Relaxed point defects in Hf3N4 (Cmcm)

Each is one defect in a periodic cell, named by the atoms that it adds and removes. Nearby atoms may have rearranged, and its site needn't be the most stable one. Unless it was free, the lattice is the bulk crystal's, which may come from another functional.

One interstitial He atom (HeHf30N40), relaxed in r2SCAN with the lattice free:
71
Lattice="7.7451 -5.1757 0.0032 15.4901 0 0 0 -0.0064 10.4797" pbc="T T T"
N 10.845 -0.08 0.16
Hf 10.845 -3.903 0.754
Hf 7.742 -3.795 0.82
Hf 13.948 -3.795 0.82
Hf 17.012 -3.771 0.776
Hf 20.168 -3.771 0.776
N 6.201 -2.369 1.315
N 9.292 -2.386 1.255
N 12.397 -2.386 1.255
N 15.489 -2.369 1.315
N 18.59 -2.368 1.274
Hf 10.845 -1.067 2.051
N 7.745 -4.931 2.642
N 10.845 -4.93 2.628
N 13.945 -4.931 2.642
N 17.026 -4.888 2.623
N 20.154 -4.888 2.623
Hf 4.657 -1.225 2.664
Hf 17.033 -1.225 2.664
Hf 7.781 -1.203 2.806
Hf 13.909 -1.203 2.806
He 10.845 -0.941 3.916
N 6.175 -2.41 4.022
N 15.515 -2.41 4.022
N 18.59 -2.395 3.988
N 9.216 -2.445 4.057
N 12.474 -2.445 4.057
Hf 10.845 -3.763 4.428
Hf 7.743 -3.882 4.509
Hf 13.947 -3.882 4.509
Hf 17.039 -3.823 4.518
Hf 20.141 -3.823 4.518
N 7.771 -0.104 5.15
N 13.919 -0.104 5.15
N 1.548 -0.034 5.248
N 4.651 -0.034 5.248
N 18.59 -5.043 5.593
Hf 6.192 -1.421 6.043
Hf 15.498 -1.421 6.043
Hf 3.1 -1.319 5.995
Hf 9.278 -1.399 6.059
Hf 12.411 -1.399 6.059
N 4.663 -2.809 6.53
N 10.845 -2.831 6.516
N 17.027 -2.809 6.53
N 7.73 -2.848 6.575
N 13.96 -2.848 6.575
Hf 18.59 -4.05 7.655
Hf 9.297 -4.004 7.877
Hf 12.392 -4.004 7.877
N 3.1 -0.288 7.863
N 6.198 -0.285 7.873
N 9.274 -0.293 7.894
N 12.416 -0.293 7.894
N 15.492 -0.285 7.873
Hf 6.205 -3.983 8.005
Hf 15.485 -3.983 8.005
N 4.663 -2.807 9.241
N 10.845 -2.823 9.208
N 17.027 -2.807 9.241
N 7.75 -2.802 9.253
N 13.94 -2.802 9.253
Hf 3.1 -1.429 9.675
Hf 9.272 -1.392 9.688
Hf 12.418 -1.392 9.688
Hf 6.197 -1.317 9.732
Hf 15.492 -1.317 9.732
N 15.487 -5.118 10.387
N 21.693 -5.118 10.387
N 9.293 -5.177 10.472
N 12.397 -5.177 10.472
